Relaxed structures from a DFT study of the coincidence interface of Al3Sc(111) with N-terminated wurtzite AlN(000-1)

They can include metastable forms and reference structures, such as a clean host or a free molecule. Learned potentials proposed many of the starting structures, and made any amorphous part.

A periodic cell (Al133N52Sc27), relaxed in r2SCAN with the first 42 atoms held:
212
Lattice="11.5584 0 0 -5.7792 10.0099 0 0.3894 -1.8111 26.6901" pbc="T T T"
Al 1.778 1.405 1.318
Al 4.685 1.389 1.321
Al -2.558 8.888 1.324
Al 7.612 1.401 1.419
Al 10.5 1.417 1.388
Al 6.114 3.84 1.393
Al 0.302 3.928 1.421
Sc 3.174 3.896 1.417
Al 7.551 6.347 1.423
Al -1.15 6.421 1.394
Al 4.637 6.36 1.358
Al 1.771 6.451 1.356
Sc 0.363 8.943 1.42
Al 3.282 8.886 1.351
Sc 6.149 8.854 1.415
Sc 9.006 3.891 1.508
Al 9.42 2.101 24.748
N 8.051 0.807 24.811
N -0.331 1.564 24.813
N -2.583 3.933 24.815
N 10.257 -1.485 24.858
N 1.853 -0.724 24.87
N 4.977 0.054 24.869
N 2.796 2.352 24.93
N 5.889 3.166 24.857
N 0.543 4.616 24.865
N 3.635 5.432 24.852
N 6.724 6.248 24.932
N -1.694 6.969 24.871
N 1.389 7.705 24.926
Al 8.496 -0.977 25.477
Al 0.049 -0.235 25.467
Al 3.196 0.533 25.466
Al 6.301 1.373 25.463
Al 0.986 2.839 25.491
Al 4.128 3.683 25.473
Al 7.207 4.435 25.485
Al -1.216 5.163 25.469
Al 1.875 5.885 25.471
Al 4.902 6.737 25.467
Al -3.457 7.501 25.466
Al -0.384 8.271 25.462
Al 4.675 9.719 3.749
Sc 0.35 2.232 3.809
Al 3.218 2.205 3.767
Sc 6.109 2.175 3.813
Al 9.013 2.204 3.804
Al -1.129 4.728 3.809
Al 1.764 4.729 3.773
Al 4.656 4.695 3.757
Al 7.533 4.691 3.807
Sc -2.597 7.22 3.811
Al 0.314 7.224 3.752
Sc 3.213 7.212 3.813
Al 6.09 7.197 3.768
Al -4.01 9.721 3.767
Al -1.125 9.715 3.766
Al 1.791 9.714 3.769
Al 0.319 0.53 6.147
Sc 3.205 0.525 6.149
Sc 8.987 0.517 6.147
Sc 0.315 5.543 6.149
Al -4.032 8.031 6.142
Al -1.137 8.036 6.149
Al 6.094 0.526 6.157
Al -1.131 3.032 6.168
Al 1.764 3.034 6.157
Al 4.647 3.021 6.171
Al 7.534 3.021 6.179
Al -2.586 5.528 6.17
Al 3.2 5.533 6.17
Sc 6.079 5.524 6.155
Al 1.763 8.033 6.158
Al 4.644 8.025 6.155
Al 1.744 1.347 8.506
Al 7.52 1.341 8.543
Al 10.408 1.337 8.508
Al 4.643 1.351 8.54
Al 0.308 3.867 8.518
Al 7.501 6.342 8.525
Al -1.138 6.351 8.524
Al 1.754 6.351 8.545
Al -2.593 8.845 8.509
Sc 0.303 8.85 8.513
Al 3.19 8.842 8.535
Sc 6.076 8.842 8.503
Sc 3.192 3.846 8.569
Al 6.069 3.85 8.566
Sc 8.964 3.851 8.561
Al 4.627 6.345 8.555
Sc 0.275 2.212 10.828
Al 1.753 -0.304 10.867
Al 4.563 -0.34 10.889
Al 7.469 -0.35 10.922
Al 10.405 -0.319 10.885
Al 8.96 2.174 10.922
Al -1.158 4.681 10.929
Al 1.756 4.654 10.948
Sc -2.647 7.138 10.865
Al 0.265 7.173 10.9
Al 3.175 2.098 10.976
Sc 6.09 2.163 10.961
Al 4.629 4.645 10.997
Al 7.499 4.677 10.963
Sc 3.174 7.162 10.975
Al 6.056 7.207 10.954
Al 0.394 0.6 13.066
Al -1.343 8.022 13.12
Al 5.82 0.262 13.229
Sc 8.882 0.517 13.3
Al 4.526 2.76 13.348
Al 1.865 2.94 13.281
Al -1.122 3.036 13.255
Al 7.674 3.077 13.294
Al -2.58 5.514 13.331
Sc 0.326 5.467 13.308
Al 1.67 7.969 13.321
Al 4.618 8.108 13.3
Al -4.113 8.264 13.256
Al 3.209 5.402 13.444
Sc 6.093 5.533 13.417
Sc 3.162 0.494 15.149
Sc 0.037 -0.489 15.533
Sc 6.382 1.703 15.489
Sc -0.119 8.383 15.529
Al 0.612 2.767 15.56
Al 4.493 4.035 15.588
Al 1.87 6.212 15.648
Al -3.215 7.381 15.583
Al 9.377 2.232 15.669
Al 7.532 4.478 15.685
Al -1.257 5.08 15.675
Al 4.704 6.741 15.674
Al 2.917 8.892 15.674
N 3.213 0.596 17.355
N 0.969 2.895 17.473
N 4.122 3.71 17.461
N -3.451 7.491 17.515
N 8.54 -0.953 17.627
N 0.099 -0.21 17.609
N 6.342 1.386 17.57
N 9.434 2.107 17.619
N 7.25 4.462 17.61
N -1.211 5.197 17.607
N 1.876 5.964 17.575
N 4.982 6.734 17.601
N -0.336 8.295 17.598
Al 1.912 -0.696 18.021
Al 4.974 0.102 18.026
Al 2.776 2.381 17.951
Al 8.102 0.837 18.119
Al -0.347 1.587 18.09
Al 5.894 3.187 18.089
Al -2.544 3.911 18.124
Al 0.562 4.681 18.077
Al 3.641 5.465 18.101
Al 6.766 6.245 18.088
Al -1.662 7.002 18.081
Al 1.433 7.765 18.11
Al 4.534 8.527 18.122
N 1.904 -0.704 19.943
N 4.969 0.08 19.948
N 2.776 2.373 19.891
N 8.1 0.839 20.045
N -0.343 1.607 20.017
N 5.866 3.167 19.98
N -2.564 3.905 20.047
N 0.556 4.668 19.982
N 3.647 5.445 19.998
N 6.764 6.245 19.988
N -1.686 6.994 19.986
N 1.422 7.751 20.004
N 4.535 8.523 20.015
Al 8.532 -0.986 20.527
Al 0.115 -0.216 20.487
Al 3.207 0.588 20.501
Al 6.293 1.359 20.495
Al 1.019 2.883 20.502
Al 4.085 3.649 20.516
Al 7.198 4.453 20.516
Al -1.216 5.206 20.512
Al 1.869 5.959 20.534
Al 4.986 6.73 20.534
Al -3.455 7.512 20.523
Al -0.357 8.289 20.502
Al 9.438 2.113 20.568
N 8.51 -1.005 22.424
N 0.105 -0.233 22.395
N 3.195 0.577 22.414
N 6.278 1.353 22.398
N 1.031 2.87 22.405
N 4.09 3.643 22.418
N 7.184 4.459 22.417
N -1.215 5.211 22.411
N 1.863 5.949 22.433
N 4.973 6.728 22.434
N -3.466 7.5 22.43
N -0.358 8.281 22.419
N 9.431 2.107 22.561
Al 8.006 0.756 22.903
Al -0.247 1.556 22.906
Al -2.597 4.011 22.908
Al 10.296 -1.49 22.963
Al 1.874 -0.721 22.968
Al 4.965 0.059 22.965
Al 2.79 2.363 23.004
Al 5.87 3.155 22.964
Al 0.549 4.655 22.972
Al 3.642 5.44 22.963
Al 6.739 6.246 22.999
Al -1.683 6.998 22.967
Al 1.4 7.725 22.992

A periodic cell (Al133N52Sc27), relaxed in r2SCAN with the first 42 atoms held:
212
Lattice="11.5584 0 0.01 -5.7792 10.0099 -0.007 0.4126 -1.8163 26.6875" pbc="T T T"
Al 1.78 1.405 1.318
Al 4.687 1.388 1.32
Al -2.556 8.887 1.317
Al 3.285 8.886 1.344
Al 7.614 1.4 1.419
Al 10.503 1.416 1.398
Al 6.117 3.84 1.393
Al 0.305 3.927 1.421
Sc 3.177 3.896 1.417
Al 7.553 6.346 1.433
Al -1.148 6.42 1.394
Al 4.639 6.359 1.357
Al 1.773 6.45 1.355
Sc 0.366 8.942 1.413
Sc 6.151 8.853 1.418
Sc 9.008 3.891 1.517
Al 9.463 2.091 24.745
N 8.093 0.797 24.808
N -0.288 1.554 24.81
N -2.54 3.924 24.802
N 3.678 5.422 24.849
N 10.3 -1.495 24.862
N 1.896 -0.734 24.874
N 5.02 0.044 24.866
N 2.839 2.342 24.927
N 5.932 3.157 24.853
N 0.586 4.606 24.862
N 6.767 6.238 24.929
N -1.651 6.96 24.868
N 1.432 7.695 24.923
Al 8.54 -0.987 25.481
Al 0.093 -0.245 25.464
Al 3.24 0.523 25.462
Al 6.345 1.363 25.459
Al 1.031 2.829 25.488
Al 4.173 3.673 25.47
Al 7.252 4.425 25.482
Al -1.172 5.153 25.466
Al 1.919 5.875 25.468
Al 4.947 6.727 25.464
Al -3.413 7.491 25.463
Al -0.34 8.261 25.459
Al 4.672 4.712 3.749
Al 0.33 7.241 3.749
Al 4.693 9.737 3.741
Sc 0.366 2.248 3.809
Al 3.235 2.221 3.761
Sc 6.129 2.192 3.808
Al 9.032 2.221 3.802
Al -1.112 4.746 3.804
Al 1.778 4.747 3.765
Al 7.552 4.71 3.804
Sc -2.58 7.239 3.811
Sc 3.232 7.231 3.808
Al 6.109 7.214 3.765
Al -3.991 9.739 3.754
Al -1.109 9.731 3.754
Al 1.807 9.73 3.757
Sc 9.019 0.548 6.142
Al 0.348 0.56 6.147
Sc 3.231 0.557 6.143
Al 6.125 0.551 6.142
Al 1.789 3.066 6.143
Al 4.676 3.052 6.146
Sc 0.345 5.573 6.143
Al 3.228 5.565 6.148
Sc 6.11 5.559 6.143
Al -3.999 8.063 6.144
Al -1.109 8.068 6.147
Al 1.792 8.066 6.148
Al 4.675 8.06 6.148
Al -1.101 3.065 6.171
Al 7.569 3.054 6.17
Al -2.554 5.561 6.172
Al 1.78 1.395 8.51
Al 4.682 1.394 8.509
Al 7.577 1.38 8.522
Al 10.454 1.385 8.537
Al 0.346 3.909 8.524
Sc 3.227 3.899 8.501
Al 6.116 3.898 8.526
Al -1.097 6.398 8.527
Al 1.79 6.402 8.525
Al 4.669 6.397 8.525
Al 7.551 6.392 8.534
Al -2.548 8.891 8.503
Sc 0.348 8.899 8.494
Al 3.234 8.893 8.518
Sc 6.119 8.892 8.505
Sc 9.01 3.894 8.575
Al 4.623 -0.28 10.881
Al 7.531 -0.302 10.918
Al 10.465 -0.25 10.895
Al 1.81 -0.229 10.883
Al 3.26 2.182 10.881
Sc 6.172 2.199 10.886
Al 9.016 2.221 10.943
Sc 0.338 2.282 10.89
Al -1.102 4.734 10.942
Al 1.826 4.709 10.917
Al 4.695 4.706 10.893
Al 7.56 4.724 10.943
Sc -2.595 7.199 10.891
Al 0.314 7.225 10.894
Sc 3.232 7.23 10.93
Al 6.118 7.273 10.92
Al 0.464 0.678 13.143
Al 4.717 2.888 13.135
Al -1.274 8.115 13.142
Al -4.056 8.319 13.25
Al 5.933 0.379 13.25
Sc 8.91 0.551 13.326
Al 2.036 2.988 13.252
Sc 0.394 5.479 13.323
Al 3.311 5.523 13.281
Sc 6.169 5.649 13.325
Al 1.715 8.015 13.277
Al 4.671 8.154 13.282
Al -1.111 3.059 13.362
Al 7.569 3.059 13.355
Al -2.545 5.553 13.364
Sc 3.237 0.557 15.193
Sc 0.081 -0.561 15.534
Sc 3.841 3.843 15.525
Al -3.209 7.348 15.55
Sc 0.005 8.401 15.523
Al 6.364 1.579 15.568
Al 0.783 2.712 15.557
Al 9.331 2.222 15.666
Al 7.423 4.436 15.659
Al -1.264 4.972 15.659
Al 1.945 6.207 15.658
Al 4.764 6.629 15.659
Al 2.987 8.861 15.67
N 3.238 0.549 17.382
N 6.371 1.344 17.515
N 0.98 2.855 17.511
N -3.419 7.455 17.488
N 8.572 -0.979 17.632
N 0.129 -0.241 17.607
N 9.449 2.076 17.591
N 4.101 3.639 17.585
N 7.237 4.418 17.581
N -1.195 5.162 17.581
N 1.896 5.939 17.602
N 5.013 6.704 17.604
N -0.305 8.267 17.582
Al 1.939 -0.738 18.036
Al 5.002 0.065 18.028
Al 2.775 2.319 18.024
Al 8.125 0.805 18.107
Al -0.334 1.555 18.091
Al 5.887 3.14 18.066
Al -2.542 3.882 18.086
Al 0.579 4.653 18.08
Al 3.671 5.435 18.121
Al 6.789 6.209 18.075
Al -1.631 6.972 18.064
Al 1.464 7.738 18.113
Al 4.564 8.492 18.121
N 5.004 0.057 19.945
N 2.784 2.324 19.938
N 1.931 -0.741 19.953
N 8.123 0.816 20.032
N -0.328 1.578 20.017
N 5.902 3.126 19.973
N -2.541 3.88 20.014
N 0.578 4.643 19.985
N 3.677 5.426 20.016
N 6.798 6.213 19.978
N -1.655 6.969 19.971
N 1.451 7.731 20.005
N 4.565 8.497 20.014
Al 8.563 -1.008 20.53
Al 0.142 -0.242 20.487
Al 3.236 0.55 20.514
Al 6.325 1.335 20.507
Al 1.033 2.856 20.51
Al 4.115 3.618 20.5
Al 7.224 4.419 20.507
Al -1.193 5.18 20.505
Al 1.897 5.937 20.532
Al 5.02 6.705 20.533
Al -3.424 7.479 20.52
Al -0.326 8.263 20.501
Al 9.459 2.091 20.563
N 8.546 -1.021 22.428
N 0.141 -0.251 22.393
N 3.232 0.55 22.42
N 6.315 1.331 22.403
N 1.059 2.852 22.41
N 4.126 3.622 22.411
N 7.218 4.438 22.41
N -1.185 5.192 22.404
N 1.896 5.931 22.432
N 5.012 6.71 22.433
N -3.429 7.478 22.426
N -0.324 8.261 22.416
N 9.463 2.091 22.555
Al 8.043 0.739 22.905
Al -0.213 1.537 22.904
Al -2.565 3.995 22.896
Al 10.333 -1.508 22.967
Al 1.91 -0.743 22.974
Al 5.002 0.038 22.967
Al 2.826 2.345 22.996
Al 5.904 3.138 22.961
Al 0.583 4.639 22.969
Al 3.678 5.42 22.955
Al 6.776 6.226 22.997
Al -1.647 6.978 22.965
Al 1.437 7.708 22.989

A periodic cell (Al133N52Sc27), relaxed in r2SCAN with the first 42 atoms held:
212
Lattice="11.5584 0 0 -5.7792 10.0099 0 0.4357 -1.8215 26.6868" pbc="T T T"
Al 1.78 1.405 1.318
Al 4.687 1.388 1.32
Al -2.556 8.887 1.324
Al 7.614 1.4 1.419
Al 10.503 1.416 1.388
Al 6.117 3.84 1.393
Al 0.305 3.927 1.421
Sc 3.177 3.896 1.417
Al 7.553 6.346 1.423
Al -1.148 6.42 1.394
Al 4.639 6.359 1.357
Al 1.773 6.45 1.355
Sc 0.366 8.942 1.42
Al 3.285 8.886 1.351
Sc 6.151 8.853 1.415
Sc 9.008 3.891 1.507
Al 9.463 2.091 24.745
N 8.093 0.797 24.808
N -0.288 1.554 24.81
N -2.54 3.924 24.812
N 3.678 5.422 24.849
N 10.3 -1.495 24.855
N 1.896 -0.734 24.867
N 5.02 0.044 24.866
N 2.839 2.342 24.927
N 5.932 3.157 24.853
N 0.586 4.606 24.862
N 6.767 6.238 24.929
N -1.651 6.96 24.868
N 1.432 7.695 24.923
Al 8.54 -0.987 25.474
Al 0.093 -0.245 25.464
Al 3.24 0.523 25.462
Al 6.345 1.363 25.459
Al 1.031 2.829 25.488
Al 4.173 3.673 25.47
Al 7.252 4.425 25.482
Al -1.172 5.153 25.466
Al 1.919 5.875 25.468
Al 4.947 6.727 25.464
Al -3.413 7.491 25.463
Al -0.34 8.261 25.459
Al 4.671 4.712 3.75
Al 0.33 7.241 3.749
Al 4.693 9.737 3.748
Sc 0.366 2.249 3.809
Al 3.235 2.221 3.761
Sc 6.129 2.192 3.808
Al 9.032 2.221 3.802
Al -1.112 4.746 3.804
Al 1.778 4.747 3.765
Al 7.552 4.711 3.803
Sc -2.58 7.239 3.811
Sc 3.231 7.231 3.808
Al 6.109 7.214 3.765
Al -3.992 9.739 3.761
Al -1.109 9.731 3.761
Al 1.807 9.73 3.764
Sc 9.019 0.549 6.142
Al 0.348 0.561 6.147
Sc 3.231 0.557 6.142
Al 6.125 0.552 6.143
Al 1.789 3.066 6.143
Al 4.676 3.053 6.146
Sc 0.345 5.574 6.143
Al 3.228 5.566 6.148
Sc 6.109 5.56 6.143
Al -3.999 8.064 6.144
Al -1.11 8.068 6.148
Al 1.791 8.066 6.148
Al 4.675 8.06 6.148
Al -1.101 3.065 6.171
Al 7.569 3.055 6.17
Al -2.554 5.562 6.172
Al 1.78 1.396 8.509
Al 4.682 1.395 8.509
Al 7.576 1.381 8.522
Al 10.454 1.386 8.526
Al 0.346 3.91 8.524
Sc 3.227 3.9 8.5
Al 6.116 3.899 8.526
Al -1.097 6.399 8.527
Al 1.789 6.402 8.526
Al 4.669 6.397 8.525
Al 7.551 6.393 8.524
Al -2.549 8.892 8.51
Sc 0.348 8.9 8.501
Al 3.234 8.893 8.525
Sc 6.118 8.893 8.502
Sc 9.01 3.895 8.565
Al 4.622 -0.279 10.882
Al 7.531 -0.301 10.917
Al 1.809 -0.227 10.882
Al 10.465 -0.25 10.895
Al 3.26 2.183 10.881
Sc 6.171 2.2 10.885
Al 9.016 2.222 10.942
Sc 0.338 2.284 10.889
Al -1.103 4.735 10.943
Al 1.826 4.71 10.917
Al 4.695 4.708 10.893
Al 7.56 4.725 10.943
Sc -2.596 7.2 10.892
Al 0.313 7.226 10.894
Sc 3.232 7.231 10.929
Al 6.118 7.274 10.92
Al 0.463 0.679 13.142
Al 4.717 2.89 13.134
Al -1.276 8.116 13.144
Al -4.057 8.321 13.249
Al 5.933 0.381 13.252
Sc 8.91 0.552 13.325
Al 2.036 2.988 13.254
Sc 0.395 5.481 13.324
Al 3.311 5.525 13.28
Sc 6.17 5.65 13.326
Al 1.716 8.016 13.276
Al 4.671 8.155 13.281
Al -1.112 3.061 13.358
Al 7.57 3.06 13.352
Al -2.545 5.555 13.368
Sc 3.236 0.555 15.192
Sc 0.08 -0.559 15.536
Sc 3.845 3.845 15.524
Al -3.211 7.35 15.549
Sc 0.006 8.402 15.523
Al 6.368 1.581 15.568
Al 0.78 2.714 15.568
Al 9.336 2.221 15.667
Al 7.423 4.431 15.659
Al -1.263 4.965 15.659
Al 1.946 6.208 15.659
Al 4.763 6.631 15.66
Al 2.987 8.862 15.671
N 3.238 0.549 17.382
N 6.371 1.344 17.515
N 0.981 2.855 17.512
N -3.419 7.454 17.487
N 8.572 -0.979 17.626
N 0.129 -0.241 17.607
N 9.449 2.075 17.593
N 4.101 3.639 17.584
N 7.237 4.417 17.581
N -1.195 5.162 17.58
N 1.896 5.939 17.603
N 5.013 6.703 17.605
N -0.305 8.267 17.581
Al 1.94 -0.738 18.028
Al 5.002 0.065 18.028
Al 2.775 2.319 18.024
Al 8.125 0.805 18.107
Al -0.334 1.555 18.092
Al 5.887 3.14 18.066
Al -2.542 3.881 18.096
Al 0.579 4.653 18.08
Al 3.67 5.434 18.121
Al 6.789 6.208 18.075
Al -1.631 6.971 18.064
Al 1.464 7.737 18.113
Al 4.564 8.492 18.121
N 1.931 -0.741 19.945
N 5.004 0.056 19.945
N 2.784 2.324 19.939
N 8.123 0.816 20.033
N -0.328 1.577 20.018
N 5.902 3.126 19.973
N -2.541 3.88 20.025
N 0.578 4.643 19.985
N 3.677 5.426 20.016
N 6.799 6.213 19.978
N -1.655 6.969 19.971
N 1.451 7.731 20.005
N 4.566 8.497 20.014
Al 8.563 -1.008 20.523
Al 0.142 -0.243 20.487
Al 3.236 0.55 20.514
Al 6.325 1.334 20.507
Al 1.033 2.856 20.511
Al 4.115 3.618 20.5
Al 7.224 4.419 20.508
Al -1.193 5.18 20.505
Al 1.897 5.937 20.532
Al 5.02 6.705 20.533
Al -3.424 7.479 20.52
Al -0.326 8.262 20.501
Al 9.459 2.091 20.563
N 8.547 -1.021 22.421
N 0.141 -0.252 22.394
N 3.232 0.55 22.42
N 6.315 1.331 22.403
N 1.059 2.852 22.41
N 4.126 3.622 22.411
N 7.218 4.438 22.41
N -1.185 5.192 22.404
N 1.896 5.931 22.432
N 5.012 6.71 22.433
N -3.429 7.478 22.426
N -0.324 8.261 22.417
N 9.462 2.091 22.555
Al 8.043 0.739 22.905
Al -0.213 1.537 22.904
Al -2.564 3.995 22.906
Al 10.334 -1.508 22.96
Al 1.91 -0.743 22.967
Al 5.002 0.038 22.967
Al 2.826 2.345 22.996
Al 5.904 3.138 22.961
Al 0.582 4.639 22.969
Al 3.679 5.42 22.955
Al 6.776 6.226 22.997
Al -1.647 6.978 22.965
Al 1.437 7.708 22.989

A periodic cell (Al133N52Sc27), relaxed in r2SCAN with the first 42 atoms held:
212
Lattice="11.5584 0 0 -5.7792 10.0099 0 0.4357 -1.8215 26.6868" pbc="T T T"
Al 1.78 1.405 1.318
Al 4.687 1.388 1.32
Al -2.556 8.887 1.324
Al 7.614 1.4 1.419
Al 10.503 1.416 1.388
Al 6.117 3.84 1.393
Al 0.305 3.927 1.421
Sc 3.177 3.896 1.417
Al 7.553 6.346 1.423
Al -1.148 6.42 1.394
Al 4.639 6.359 1.357
Al 1.773 6.45 1.355
Sc 0.366 8.942 1.42
Al 3.285 8.886 1.351
Sc 6.151 8.853 1.415
Sc 9.008 3.891 1.507
Al 9.463 2.091 24.745
N 8.093 0.797 24.808
N -0.288 1.554 24.81
N -2.54 3.924 24.812
N 3.678 5.422 24.849
N 10.3 -1.495 24.855
N 1.896 -0.734 24.867
N 5.02 0.044 24.866
N 2.839 2.342 24.927
N 5.932 3.157 24.853
N 0.586 4.606 24.862
N 6.767 6.238 24.929
N -1.651 6.96 24.868
N 1.432 7.695 24.923
Al 8.54 -0.987 25.474
Al 0.093 -0.245 25.464
Al 3.24 0.523 25.462
Al 6.345 1.363 25.459
Al 1.031 2.829 25.488
Al 4.173 3.673 25.47
Al 7.252 4.425 25.482
Al -1.172 5.153 25.466
Al 1.919 5.875 25.468
Al 4.947 6.727 25.464
Al -3.413 7.491 25.463
Al -0.34 8.261 25.459
Al 10.461 -0.256 3.749
Al 1.777 -0.255 3.765
Al 3.225 2.24 3.766
Sc 6.118 2.209 3.807
Al 9.02 2.24 3.806
Sc 0.354 2.267 3.809
Al 4.66 4.731 3.75
Al 7.542 4.73 3.804
Al -1.124 4.767 3.807
Al 1.769 4.767 3.768
Al 6.099 7.231 3.768
Sc -2.589 7.259 3.815
Al 0.319 7.258 3.756
Sc 3.22 7.251 3.812
Al -1.119 9.748 3.766
Al 1.795 9.745 3.771
Al 0.327 0.592 6.148
Sc 3.21 0.587 6.147
Sc 9.001 0.581 6.146
Al 1.771 3.102 6.14
Al 4.657 3.084 6.145
Sc 6.092 5.595 6.146
Al 6.104 0.581 6.155
Al -1.12 3.1 6.168
Al 7.549 3.088 6.165
Al -2.572 5.6 6.178
Sc 0.323 5.608 6.154
Al 3.207 5.602 6.153
Al -4.013 8.095 6.156
Al -1.129 8.101 6.17
Al 1.77 8.097 6.169
Al 4.655 8.092 6.156
Al 1.753 1.445 8.507
Al 4.65 1.439 8.503
Al 7.55 1.422 8.514
Al 10.425 1.432 8.522
Sc 3.196 3.95 8.499
Al 0.318 3.965 8.524
Al 6.089 3.951 8.504
Al 4.639 6.449 8.534
Al 7.536 6.449 8.542
Al -2.575 8.935 8.539
Al 3.2 8.937 8.543
Sc 6.089 8.944 8.513
Sc 8.988 3.943 8.558
Al -1.124 6.451 8.565
Al 1.757 6.452 8.554
Sc 0.311 8.945 8.566
Sc 6.13 2.274 10.82
Al 1.778 -0.162 10.892
Al 7.506 -0.229 10.945
Al 10.433 -0.198 10.899
Sc 0.3 2.341 10.864
Al 3.211 2.254 10.861
Al 8.985 2.282 10.926
Al 4.654 4.778 10.881
Al 7.534 4.782 10.918
Al 6.095 7.336 10.922
Al 4.582 -0.179 10.972
Al -1.124 4.794 10.959
Al 1.787 4.781 10.95
Sc -2.598 7.272 10.964
Al 0.283 7.299 10.993
Sc 3.191 7.298 10.973
Al 0.406 0.765 13.125
Al 4.67 2.972 13.054
Al 7.536 3.064 13.246
Al -4.112 8.457 13.232
Al 5.965 0.535 13.272
Sc 8.921 0.599 13.307
Al 2.001 3.044 13.257
Al -1.142 3.09 13.328
Al -2.598 5.43 13.287
Al 3.283 5.573 13.298
Sc 6.139 5.673 13.298
Al 4.639 8.197 13.322
Al -1.296 8.328 13.346
Sc 0.314 5.586 13.412
Al 1.648 8.146 13.436
Sc 3.199 0.626 15.148
Sc 0.106 -0.475 15.541
Sc 3.906 3.816 15.519
Sc -3.13 7.237 15.471
Al 6.477 1.669 15.56
Al 0.795 2.682 15.598
Al -0.168 7.715 15.582
Al 9.401 2.14 15.681
Al 7.391 4.37 15.659
Al -1.307 4.844 15.683
Al 2.052 6.172 15.672
Al 4.8 6.65 15.66
Al 3.005 8.899 15.657
N 3.266 0.52 17.353
N 6.386 1.307 17.474
N 1.001 2.837 17.537
N -3.395 7.432 17.542
N -0.278 8.186 17.457
N 8.578 -1.002 17.593
N 0.143 -0.255 17.621
N 9.462 2.046 17.616
N 4.118 3.622 17.585
N 7.247 4.387 17.607
N -1.187 5.103 17.609
N 1.913 5.923 17.598
N 5.026 6.69 17.604
Al 1.959 -0.76 18.025
Al 5.031 0.006 17.951
Al 2.8 2.293 18.014
Al 8.133 0.778 18.1
Al -0.318 1.539 18.106
Al 5.897 3.108 18.063
Al -2.541 3.843 18.121
Al 0.596 4.628 18.091
Al 3.691 5.415 18.12
Al 6.803 6.185 18.085
Al -1.621 6.916 18.083
Al 1.48 7.72 18.093
Al 4.578 8.478 18.115
N 1.942 -0.752 19.947
N 5.023 0.011 19.894
N 2.803 2.301 19.933
N 8.129 0.793 20.025
N -0.318 1.563 20.029
N 5.908 3.094 19.97
N -2.535 3.859 20.044
N 0.595 4.628 19.993
N 3.688 5.41 20.015
N 6.802 6.192 19.987
N -1.629 6.95 19.976
N 1.455 7.719 19.986
N 4.569 8.484 20.01
Al 8.57 -1.024 20.522
Al 0.153 -0.257 20.485
Al 3.256 0.526 20.498
Al 6.329 1.303 20.494
Al 1.051 2.837 20.51
Al 4.124 3.598 20.496
Al 7.225 4.397 20.509
Al -1.178 5.157 20.51
Al 1.909 5.924 20.531
Al 5.026 6.692 20.534
Al -3.415 7.464 20.507
Al -0.311 8.244 20.515
Al 9.466 2.069 20.566
N 8.55 -1.032 22.419
N 0.147 -0.263 22.394
N 3.246 0.538 22.41
N 6.316 1.314 22.394
N 1.068 2.841 22.411
N 4.132 3.613 22.409
N 7.219 4.426 22.412
N -1.179 5.181 22.408
N 1.902 5.925 22.43
N 5.015 6.703 22.433
N -3.422 7.467 22.42
N -0.316 8.251 22.42
N 9.465 2.078 22.558
Al 8.046 0.729 22.905
Al -0.209 1.528 22.903
Al -2.562 3.986 22.902
Al 10.339 -1.516 22.961
Al 1.918 -0.753 22.962
Al 5.007 0.029 22.971
Al 2.834 2.334 22.993
Al 5.906 3.126 22.959
Al 0.589 4.63 22.969
Al 3.684 5.412 22.955
Al 6.78 6.217 22.993
Al -1.644 6.968 22.965
Al 1.444 7.699 22.994
